Relaxed structures from a DFT study of an O vacancy near the interface of amorphous HfO2 on amorphous InGa3Zn2O8

They can include metastable forms and reference structures, such as a clean host or a free molecule. Learned potentials proposed many of the starting structures, and made any amorphous part.

A reaction's end (Ga30HHf40In10O159Zn20, charge +1), relaxed in r2SCAN:
260
Lattice="11 0 0 0 11 0 0 0 25.96" pbc="T T T"
O 6.271 8.393 0.002
Ga 0.858 4.842 0.183
O 0.623 1.327 0.38
Ga 1.8 9.357 0.547
O 4.508 5.733 0.73
O 4.277 10.98 0.662
O 0.489 8.083 0.843
O 10.266 5.833 0.947
O 3.432 8.448 0.906
Zn 4.764 1.88 0.975
In 9.736 2.424 1.085
O 7.692 9.954 1.315
Zn 7.277 0.84 1.709
O 1.82 5.504 1.673
O 7.171 5.847 1.7
Zn 7.069 7.958 1.769
In 9.784 9.795 1.816
O 1.046 10.366 1.945
Ga 1.403 1.284 2.127
O 6.212 2.608 2.134
Zn 5.696 4.562 2.057
Ga 4.491 9.761 2.088
O 3.155 2.017 2.178
Ga 0.501 6.771 2.269
O 9.011 7.769 2.332
O 0.589 3.022 2.386
In 3.461 6.752 2.445
O 9.335 0.845 2.467
O 8.902 3.714 2.548
Ga 8.891 5.603 2.51
Zn 2.615 3.831 2.691
O 5.222 8.062 2.849
O 5.768 0.043 2.986
O 1.71 7.842 3.162
O 4.231 4.881 3.369
O 3.348 10.149 3.49
Zn 7.543 2.868 3.6
O 10.584 5.793 3.561
Zn 4.055 1.001 3.693
Ga 1.508 9.65 3.729
Ga 0.15 4.06 3.881
O 10.302 9.618 3.987
O 1.169 0.743 4.073
O 8.171 6.028 4.278
In 10.079 0.776 4.491
In 9.044 7.933 4.48
Ga 6.736 10.623 4.469
O 1.885 4.248 4.572
Ga 5.433 7.854 4.698
O 7.085 8.858 4.704
O 8.02 0.93 4.949
O 3.469 6.876 4.873
O 10.222 2.949 5.025
O 6.614 3.519 5.105
Ga 3.459 5.025 5.151
O 3.691 1.949 5.269
Ga 7.21 5.163 5.528
O 1.615 9.308 5.599
O 5.891 6.409 5.707
O 5.871 0.199 5.997
In 1.907 1.229 6.01
Ga 2.742 8 6.111
Zn 5.064 2.883 6.162
O 4.558 8.662 6.344
O 9.701 7.885 6.465
O 10.804 0.302 6.556
Zn 10.996 9.296 6.659
Ga 7.451 1.074 6.763
Ga 10.431 3.358 6.793
O 4.075 4.514 6.838
Ga 4.729 10.347 7.118
O 1.05 2.635 7.309
O 10.536 5.11 7.298
O 7.942 5.156 7.252
O 3.03 0.006 7.403
Zn 5.628 7.205 7.388
O 6.302 2.287 7.574
O 9.079 2.275 7.574
Ga 9.149 6.55 7.594
O 2.014 7.4 7.697
O 8.298 10.714 7.806
Ga 9.924 0.586 8.203
Zn 0.955 5.82 8.25
O 7.374 7.572 8.287
In 7.679 3.582 8.648
O 5.754 10.312 8.64
O 0.365 9.799 8.665
Ga 4.194 4.659 8.764
Ga 7.438 9.371 8.836
O 4.529 6.65 8.877
Ga 2.173 10.333 8.893
Zn 1.755 2.661 9.017
O 3.76 2.87 9.149
Zn 5.422 1.551 9.167
O 10.165 6.869 9.222
Ga 2.828 7.376 9.43
O 6.022 4.631 9.575
O 2.368 5.449 9.593
O 3.424 9.161 9.583
O 1.919 0.78 9.954
O 9.877 0.944 10.039
Ga 10.731 8.664 10.028
O 7.126 2.077 10.095
In 6.314 6.648 10.136
O 8.93 9.201 10.163
O 8.871 4.117 10.417
O 6.456 8.79 10.505
O 1.328 7.807 10.598
Ga 4.858 9.874 10.631
O 4.797 0.693 10.74
Ga 9.537 5.824 10.65
O 1.135 3.153 10.763
Ga 8.297 1.022 11.011
Zn 0.478 0.448 11.14
H 8.17 6.58 11.075
In 3.287 1.994 11.207
Ga 1.848 4.814 11.421
Zn 7.211 3.504 11.537
O 3.546 4.021 11.689
O 10.952 5.334 11.689
Ga 7.913 9.053 11.719
O 5.14 6.655 11.838
O 0.092 9.607 11.851
In 10.293 3.161 12.061
O 7.605 10.79 12.213
O 4.591 9.376 12.373
O 8.365 2.154 12.506
Ga 4.74 5.052 12.526
Ga 1.16 8.047 12.489
O 10.989 1.295 12.815
O 2.12 6.32 12.805
O 2.819 0.932 12.929
O 6.264 4.153 12.986
O 7.683 7.963 13.107
Zn 5.728 8.024 13.169
O 1.274 3.724 13.336
O 10.616 7.425 13.403
Zn 10.425 10.421 13.481
Zn 3.516 10.223 13.62
O 9.704 4.233 13.824
Hf 0.262 5.536 13.886
O 2.144 8.634 14.029
Hf 7.406 0.887 14.122
Hf 1.571 1.934 14.114
O 4.307 5.265 14.363
Zn 8.973 7.491 14.519
O 5.721 2.067 14.722
Hf 3.2 6.952 14.712
O 8.933 10.718 14.687
O 4.965 7.956 14.936
Hf 5.751 4.06 15.063
O 0.565 10.831 15.05
O 6.148 10.644 15.258
O 8.462 2.172 15.353
O 1.676 5.704 15.369
O 3.026 2.451 15.498
O 3.335 10.579 15.515
O 7.335 5.111 15.61
O 10.084 5.985 15.623
O 0.389 2.225 15.753
Hf 9.145 4.125 15.83
Hf 9.944 0.871 16.104
Hf 4.595 1.014 16.124
O 7.984 8.009 16.063
Hf 1.592 9.484 16.156
Hf 6.167 8.896 16.433
O 2.742 7.71 16.591
O 0.022 8.138 16.692
O 5.403 3.962 17.035
O 10.96 4.146 17.059
Hf 0.699 6.234 17.095
Hf 1.825 3.013 17.156
O 5.497 7.199 17.536
O 10.112 10.403 17.485
O 5.948 1.216 17.61
O 8.432 4.274 17.727
Hf 9.144 8.514 17.722
Hf 6.842 5.626 17.823
O 9.521 1.848 17.877
O 3.496 1.891 17.887
O 4.937 9.728 17.925
O 7.488 9.697 17.912
O 2.142 10.14 17.884
O 2.192 4.846 18.011
Hf 3.698 8.085 18.445
O 1.042 1.81 18.561
O 8.248 6.864 18.636
Hf 5.273 2.848 18.812
Hf 10.058 3.66 18.908
O 10.754 5.78 18.905
O 1.662 7.522 18.967
Hf 6.405 10.95 19.226
Hf 10.063 0.429 19.252
Hf 2.669 0.522 19.325
O 6.075 4.77 19.436
O 10.14 8.457 19.526
O 3.846 6.465 19.677
O 6.916 2.1 19.794
Hf 1.783 5.631 19.927
O 4.624 0.944 19.989
O 3.246 9.43 20.085
O 8.358 10.818 20.12
O 0.769 10.801 20.174
O 0.727 3.915 20.325
O 8.851 4.545 20.264
O 4.175 3.45 20.432
Hf 9.464 6.519 20.441
O 9.853 2.096 20.455
Hf 0.969 8.784 20.508
O 6.131 9.755 20.928
O 2.355 1.617 21.134
Hf 4.74 5.327 21.192
Hf 7.612 3.262 21.283
O 0.409 6.804 21.259
O 8.043 7.692 21.299
Hf 0.549 2.3 21.535
O 2.657 5.6 21.748
Hf 8.096 9.635 21.805
Hf 4.362 9.05 21.865
O 10.263 9.472 21.926
Hf 4.204 2.017 22.004
O 6.639 4.905 21.987
O 5.29 7.187 22.016
O 2.277 8.445 22.146
O 6.223 2.145 22.498
O 9.144 5.735 22.473
O 4.219 10.968 22.518
O 8.706 2.813 22.928
O 4.238 3.976 22.901
Hf 7.237 6.683 22.943
O 0.477 3.482 23.128
Hf 1.624 6.769 23.079
O 0.422 0.937 23.226
O 7.188 8.713 23.481
O 8.661 10.767 23.485
Hf 10.653 10.154 23.736
Hf 9.655 4.38 23.863
O 3.166 1.718 24.019
O 0.324 8.206 23.969
O 4.267 8.924 24.011
Hf 7.101 2.201 24.399
O 3.091 6.357 24.407
O 0.305 5.791 24.513
O 5.785 5.964 24.46
Hf 3.919 10.863 24.555
O 6.062 0.313 24.687
Hf 1.264 2.173 24.665
O 8.459 6.6 24.737
Hf 4.133 4.478 24.788
O 8.021 3.937 25.04
O 1.914 10.299 24.951
Hf 7.488 9.956 25.144
Hf 4.624 7.455 25.348
O 5.419 3.002 25.401
Hf 10.181 7.356 25.392
O 10.664 3.492 25.521
O 2.323 3.817 25.477
O 9.591 9.417 25.498
Zn 7.194 5.486 25.799
O 8.202 1.284 25.884

A reaction's end (Ga30HHf40In10O159Zn20, charge +1), relaxed in r2SCAN:
260
Lattice="11 0 0 0 11 0 0 0 25.96" pbc="T T T"
O 6.295 8.38 0.001
Ga 0.865 4.837 0.199
O 0.628 1.323 0.373
Ga 1.815 9.347 0.548
O 4.519 5.729 0.725
O 4.282 10.976 0.656
O 0.534 8.045 0.816
O 3.453 8.446 0.908
Zn 4.767 1.877 0.979
O 10.273 5.824 0.952
In 9.732 2.425 1.083
O 7.694 9.952 1.322
Zn 7.279 0.842 1.714
O 1.834 5.498 1.683
O 7.179 5.854 1.707
Zn 7.08 7.959 1.785
In 9.787 9.804 1.825
O 1.041 10.356 1.935
Ga 1.404 1.284 2.123
O 6.218 2.605 2.134
Zn 5.713 4.561 2.079
Ga 4.5 9.76 2.09
O 3.158 2.015 2.173
Ga 0.51 6.767 2.27
O 9.037 7.774 2.326
O 0.591 3.025 2.376
O 9.34 0.849 2.465
O 8.895 3.709 2.543
Ga 8.898 5.594 2.519
In 3.47 6.753 2.459
Zn 2.634 3.828 2.697
O 5.231 8.063 2.86
O 5.77 0.042 2.982
O 1.712 7.846 3.158
O 4.243 4.883 3.373
O 3.346 10.156 3.478
Zn 7.553 2.854 3.613
O 10.591 5.788 3.561
Zn 4.06 1.002 3.693
Ga 1.509 9.653 3.729
Ga 0.169 4.059 3.881
O 10.312 9.629 3.987
O 1.177 0.748 4.061
O 8.174 6.034 4.279
In 10.087 0.786 4.494
In 9.066 7.93 4.482
Ga 6.746 10.623 4.461
O 1.902 4.244 4.57
Ga 5.454 7.855 4.714
O 7.105 8.86 4.689
O 8.019 0.95 4.926
O 3.475 6.878 4.868
O 10.23 2.955 5.019
O 6.617 3.534 5.099
Ga 3.469 5.03 5.164
O 3.701 1.959 5.263
Ga 7.222 5.171 5.544
O 1.634 9.314 5.595
O 5.898 6.41 5.723
O 5.879 0.197 5.985
In 1.916 1.239 6.003
Ga 2.755 8 6.114
Zn 5.07 2.9 6.162
O 4.573 8.659 6.349
O 9.741 7.882 6.45
O 10.817 0.31 6.546
Zn 0.011 9.306 6.65
Ga 7.454 1.088 6.746
Ga 10.445 3.384 6.786
O 4.09 4.526 6.848
Ga 4.731 10.35 7.107
O 1.055 2.639 7.297
O 10.55 5.133 7.274
O 7.949 5.157 7.269
O 3.04 0.023 7.397
Zn 5.634 7.181 7.426
O 6.313 2.296 7.562
O 9.098 2.284 7.561
Ga 9.154 6.569 7.599
O 2.056 7.399 7.706
O 8.312 10.729 7.768
Ga 9.933 0.598 8.193
O 7.415 7.608 8.203
Zn 0.914 5.87 8.307
O 0.383 9.803 8.649
O 5.766 10.335 8.627
In 7.711 3.563 8.656
Ga 4.227 4.666 8.786
Ga 7.446 9.38 8.776
Ga 2.183 10.341 8.885
Zn 1.749 2.684 9.006
O 4.612 6.624 8.952
O 3.75 2.878 9.143
Zn 5.422 1.569 9.152
O 10.187 6.862 9.223
Ga 2.894 7.374 9.424
O 3.455 9.173 9.543
O 6.029 4.546 9.603
O 2.371 5.473 9.596
O 1.92 0.789 9.949
O 9.885 0.951 10.036
Ga 10.755 8.621 9.976
O 7.148 2.011 10.073
O 8.961 9.224 10.094
In 6.566 6.548 10.18
O 8.87 4.079 10.453
O 6.47 8.789 10.467
O 1.376 7.846 10.592
Ga 4.888 9.893 10.569
O 4.801 0.712 10.732
O 1.113 3.184 10.745
Ga 9.318 5.908 10.72
Ga 8.308 0.984 11.02
Zn 0.479 0.442 11.13
In 3.286 2.015 11.185
Ga 1.809 4.852 11.384
Zn 7.161 3.459 11.504
Ga 7.937 9.026 11.61
O 3.514 4.047 11.68
O 10.879 5.382 11.677
O 5.244 6.638 11.831
O 0.073 9.607 11.847
In 10.252 3.187 11.993
O 7.692 10.709 12.242
O 4.588 9.434 12.329
O 8.305 2.111 12.524
Ga 4.739 5.052 12.495
Ga 1.161 8.072 12.472
O 10.969 1.328 12.796
O 2.098 6.334 12.793
H 7.834 7.014 12.812
O 2.796 0.958 12.911
O 6.237 4.113 12.98
O 7.696 7.934 13.096
Zn 5.594 8.043 13.126
O 1.266 3.747 13.324
O 10.629 7.46 13.44
Zn 10.398 10.467 13.45
Zn 3.49 10.255 13.582
O 9.687 4.208 13.815
Hf 0.239 5.517 13.85
O 2.161 8.643 14.008
Hf 7.411 0.888 14.125
Hf 1.556 1.968 14.092
O 4.294 5.271 14.339
O 5.72 2.051 14.736
Hf 3.171 6.934 14.699
O 8.923 10.694 14.706
Zn 9.389 7.718 14.86
O 4.954 7.95 14.922
O 0.532 10.805 15.044
Hf 5.718 4.048 15.052
O 1.656 5.697 15.349
O 6.134 10.627 15.252
O 8.465 2.149 15.363
O 3.024 2.454 15.492
O 3.316 10.584 15.49
O 7.311 5.085 15.597
O 10.098 5.947 15.632
O 0.397 2.2 15.754
Hf 9.121 4.114 15.815
Hf 9.943 0.855 16.114
Hf 4.59 0.999 16.129
O 8 8.055 16.062
Hf 1.606 9.492 16.128
Hf 6.147 8.893 16.426
O 2.71 7.698 16.58
O 10.952 8.134 16.617
O 5.387 3.954 17.034
O 10.959 4.13 17.056
Hf 0.695 6.222 17.09
Hf 1.82 3.002 17.152
O 5.486 7.191 17.521
O 10.077 10.399 17.512
O 5.945 1.208 17.616
O 8.424 4.274 17.716
Hf 6.823 5.609 17.817
Hf 9.101 8.531 17.791
O 3.489 1.881 17.887
O 9.52 1.851 17.882
O 4.896 9.729 17.882
O 7.439 9.675 17.949
O 2.119 10.143 17.867
O 2.184 4.847 17.999
Hf 3.682 8.079 18.433
O 1.034 1.798 18.563
O 8.223 6.855 18.642
Hf 5.264 2.842 18.812
Hf 10.05 3.66 18.901
O 10.741 5.778 18.895
O 1.644 7.52 18.949
Hf 10.073 0.445 19.264
Hf 2.661 0.513 19.325
Hf 6.403 10.963 19.25
O 6.058 4.765 19.43
O 10.139 8.441 19.542
O 3.835 6.467 19.675
O 6.91 2.093 19.798
Hf 1.779 5.631 19.923
O 4.617 0.936 19.99
O 3.24 9.42 20.074
O 8.365 10.814 20.122
O 8.835 4.537 20.249
O 0.773 10.788 20.171
O 0.722 3.917 20.312
O 4.17 3.444 20.434
Hf 9.462 6.5 20.446
O 9.845 2.104 20.471
Hf 0.97 8.777 20.518
O 6.136 9.756 20.944
O 2.348 1.62 21.131
Hf 4.737 5.321 21.193
Hf 7.618 3.251 21.293
O 0.413 6.793 21.255
O 8.048 7.687 21.297
Hf 0.547 2.316 21.545
O 2.654 5.59 21.744
Hf 8.109 9.627 21.814
Hf 4.361 9.042 21.866
O 10.274 9.472 21.927
Hf 4.198 2.014 22.011
O 6.639 4.896 21.981
O 5.296 7.181 22.012
O 2.281 8.434 22.145
O 6.221 2.137 22.496
O 9.148 5.718 22.451
O 4.205 10.961 22.512
O 8.697 2.823 22.948
O 4.24 3.976 22.903
Hf 7.244 6.671 22.94
O 0.471 3.494 23.132
Hf 1.627 6.754 23.084
O 0.424 0.939 23.226
O 7.227 8.692 23.495
O 8.674 10.761 23.489
Hf 10.666 10.15 23.743
Hf 9.637 4.4 23.894
O 3.164 1.714 24.015
O 0.316 8.194 23.957
O 4.285 8.919 24.007
Hf 7.1 2.189 24.404
O 3.105 6.359 24.4
O 0.316 5.787 24.521
O 5.8 5.959 24.458
Hf 3.918 10.857 24.553
O 6.064 0.299 24.674
Hf 1.263 2.181 24.665
O 8.495 6.52 24.719
Hf 4.14 4.476 24.796
O 1.917 10.279 24.944
O 8.022 3.909 25.081
Hf 7.498 9.958 25.155
O 5.417 2.99 25.396
Hf 10.189 7.352 25.399
Hf 4.64 7.452 25.353
O 10.668 3.49 25.524
O 2.329 3.817 25.477
O 9.602 9.406 25.507
Zn 7.192 5.472 25.811
O 8.201 1.255 25.878

A reaction's end (Ga30HHf40In10O159Zn20, charge +1), relaxed in HSE06:
260
Lattice="11 0 0 0 11 0 0 0 25.96" pbc="T T T"
O 6.257 8.407 0.003
Ga 0.852 4.854 0.162
O 0.624 1.341 0.393
Ga 1.788 9.367 0.556
O 4.495 5.75 0.725
O 4.287 10.987 0.664
O 10.261 5.851 0.933
O 0.466 8.105 0.851
O 3.421 8.461 0.903
Zn 4.755 1.89 0.983
In 9.746 2.43 1.096
O 7.706 9.961 1.292
Zn 7.284 0.842 1.695
O 1.809 5.51 1.653
O 7.17 5.847 1.697
Zn 7.062 7.962 1.763
In 9.774 9.796 1.824
O 1.034 10.373 1.956
Ga 1.396 1.285 2.14
O 6.206 2.616 2.135
Zn 5.685 4.577 2.055
Ga 4.485 9.769 2.088
O 3.143 2.021 2.186
Ga 0.497 6.772 2.256
O 8.995 7.777 2.346
O 0.583 3.015 2.402
In 3.45 6.759 2.429
O 9.336 0.849 2.473
O 8.906 3.726 2.542
Ga 8.888 5.615 2.514
Zn 2.594 3.84 2.687
O 5.201 8.068 2.849
O 5.767 0.043 2.987
O 1.713 7.84 3.141
O 4.208 4.901 3.357
O 10.585 5.789 3.541
O 3.336 10.158 3.479
Zn 7.536 2.891 3.589
Zn 4.042 1.005 3.695
Ga 1.506 9.645 3.725
Ga 0.138 4.061 3.884
O 10.276 9.621 3.982
O 1.158 0.739 4.091
O 8.184 6.034 4.289
In 10.072 0.771 4.494
In 9.018 7.948 4.485
Ga 6.727 10.628 4.472
O 1.875 4.26 4.569
Ga 5.416 7.855 4.694
O 7.065 8.862 4.692
O 3.465 6.885 4.877
O 8.02 0.913 4.965
O 10.226 2.945 5.03
O 6.61 3.541 5.096
Ga 3.442 5.039 5.141
O 3.687 1.934 5.286
Ga 7.21 5.177 5.533
O 1.593 9.285 5.584
O 5.894 6.422 5.704
O 5.864 0.195 6.001
In 1.901 1.233 6.012
Ga 2.737 8.005 6.111
Zn 5.064 2.894 6.156
O 4.547 8.669 6.335
O 9.685 7.883 6.461
O 10.783 0.297 6.564
Zn 10.987 9.296 6.665
Ga 7.435 1.064 6.767
Ga 10.43 3.354 6.795
O 4.066 4.524 6.823
Ga 4.718 10.347 7.117
O 7.951 5.156 7.249
O 1.037 2.613 7.317
O 10.542 5.104 7.293
Zn 5.62 7.218 7.385
O 3.013 10.99 7.394
O 6.306 2.289 7.573
O 9.074 2.287 7.583
Ga 9.16 6.54 7.587
O 2.018 7.401 7.694
O 8.279 10.722 7.82
Ga 9.9 0.602 8.195
Zn 0.952 5.835 8.246
O 7.359 7.571 8.294
O 5.742 10.293 8.633
In 7.672 3.589 8.651
Ga 4.194 4.672 8.748
O 0.376 9.785 8.671
Ga 7.43 9.364 8.837
O 4.519 6.659 8.877
Ga 2.17 10.337 8.896
Zn 1.764 2.655 9.021
Zn 5.421 1.582 9.177
O 3.759 2.889 9.152
O 10.156 6.86 9.221
Ga 2.82 7.38 9.427
O 6.018 4.654 9.534
O 2.366 5.451 9.59
O 3.408 9.163 9.595
O 1.922 0.782 9.959
O 9.866 0.931 10.03
Ga 10.73 8.661 10.028
O 7.122 2.098 10.109
In 6.308 6.653 10.125
O 8.928 9.189 10.159
O 8.862 4.125 10.415
O 6.454 8.793 10.504
O 1.321 7.795 10.6
Ga 4.855 9.876 10.622
O 4.781 0.693 10.722
Ga 9.537 5.819 10.652
O 1.127 3.157 10.766
Ga 8.298 1.041 11.009
Zn 0.465 0.444 11.127
H 8.169 6.584 11.082
In 3.287 1.993 11.208
Ga 1.847 4.815 11.408
Zn 7.254 3.521 11.568
O 3.534 4.013 11.697
O 10.948 5.327 11.694
Ga 7.909 9.068 11.709
O 5.17 6.626 11.839
O 0.094 9.597 11.845
In 10.321 3.16 12.089
O 7.616 10.805 12.209
O 4.601 9.375 12.362
O 8.4 2.156 12.506
Ga 4.737 5.035 12.528
Ga 1.156 8.034 12.487
O 0.019 1.29 12.816
O 2.118 6.31 12.803
O 2.843 0.944 12.931
O 6.245 4.12 12.997
O 7.691 7.979 13.095
Zn 5.734 8.017 13.156
O 1.27 3.714 13.35
O 10.624 7.416 13.408
Zn 10.449 10.427 13.482
Zn 3.518 10.216 13.609
O 9.71 4.233 13.831
Hf 0.272 5.531 13.888
O 2.15 8.623 14.02
Hf 7.421 0.881 14.133
Hf 1.593 1.927 14.122
O 4.31 5.263 14.362
Zn 8.97 7.493 14.508
O 5.741 2.06 14.747
Hf 3.206 6.95 14.711
O 8.947 10.72 14.684
O 4.975 7.945 14.928
Hf 5.741 4.051 15.076
O 0.572 10.816 15.06
O 6.161 10.639 15.262
O 8.489 2.162 15.355
O 1.681 5.713 15.369
O 3.047 2.449 15.504
O 3.336 10.579 15.507
O 7.33 5.089 15.62
O 10.094 5.972 15.626
O 0.422 2.202 15.765
Hf 9.145 4.123 15.832
Hf 9.961 0.862 16.107
Hf 4.605 0.998 16.13
O 7.996 8.005 16.065
Hf 1.607 9.471 16.159
Hf 6.173 8.88 16.434
O 2.761 7.712 16.587
O 0.032 8.126 16.703
O 5.41 3.964 17.052
O 10.963 4.13 17.058
Hf 0.694 6.214 17.094
Hf 1.836 2.999 17.161
O 5.512 7.188 17.539
O 10.103 10.393 17.488
O 5.953 1.208 17.618
O 8.444 4.268 17.732
Hf 9.147 8.503 17.724
Hf 6.846 5.604 17.836
O 9.543 1.84 17.878
O 3.505 1.88 17.885
O 4.943 9.714 17.915
O 7.486 9.677 17.914
O 2.155 10.127 17.883
O 2.183 4.839 18.007
Hf 3.705 8.072 18.447
O 1.062 1.795 18.563
O 8.256 6.851 18.64
Hf 5.277 2.831 18.821
Hf 10.069 3.65 18.913
O 10.762 5.766 18.913
O 1.673 7.511 18.97
Hf 6.408 10.936 19.222
Hf 10.072 0.421 19.251
Hf 2.674 0.51 19.323
O 6.098 4.739 19.454
O 10.144 8.44 19.529
O 3.848 6.439 19.665
O 6.914 2.087 19.806
Hf 1.784 5.624 19.924
O 4.627 0.938 19.985
O 3.263 9.415 20.081
O 8.363 10.807 20.109
O 0.779 10.785 20.165
O 0.737 3.903 20.325
O 8.868 4.531 20.275
O 9.883 2.08 20.447
O 4.185 3.443 20.439
Hf 9.465 6.512 20.441
Hf 0.97 8.773 20.503
O 6.137 9.754 20.925
O 2.364 1.602 21.134
Hf 4.731 5.325 21.198
Hf 7.583 3.283 21.279
O 0.412 6.799 21.259
O 8.053 7.69 21.307
Hf 0.564 2.289 21.533
O 2.657 5.606 21.746
Hf 8.1 9.633 21.798
Hf 4.369 9.056 21.867
O 10.267 9.472 21.923
Hf 4.206 2.013 22.008
O 6.626 4.921 21.995
O 5.282 7.191 22.007
O 2.279 8.446 22.135
O 6.217 2.163 22.508
O 9.131 5.738 22.486
O 4.232 10.971 22.527
O 8.693 2.816 22.908
O 4.226 3.975 22.901
Hf 7.228 6.695 22.945
O 0.478 3.467 23.128
Hf 1.626 6.779 23.073
O 0.424 0.937 23.233
O 7.16 8.73 23.46
O 8.665 10.753 23.48
Hf 10.655 10.153 23.731
Hf 9.664 4.361 23.839
O 3.164 1.715 24.023
O 0.339 8.216 23.973
O 4.255 8.93 24.01
Hf 7.094 2.225 24.406
O 3.087 6.363 24.406
O 0.296 5.797 24.498
O 5.774 5.978 24.462
Hf 3.924 10.866 24.561
O 6.077 0.326 24.698
Hf 1.266 2.173 24.673
O 8.437 6.674 24.74
Hf 4.128 4.492 24.781
O 8.018 3.972 25.001
O 1.922 10.315 24.97
Hf 7.489 9.948 25.127
Hf 4.614 7.465 25.349
O 5.412 3.022 25.406
Hf 10.181 7.365 25.384
O 10.66 3.497 25.522
O 2.317 3.824 25.465
O 9.595 9.424 25.487
Zn 7.21 5.514 25.788
O 8.208 1.338 25.893
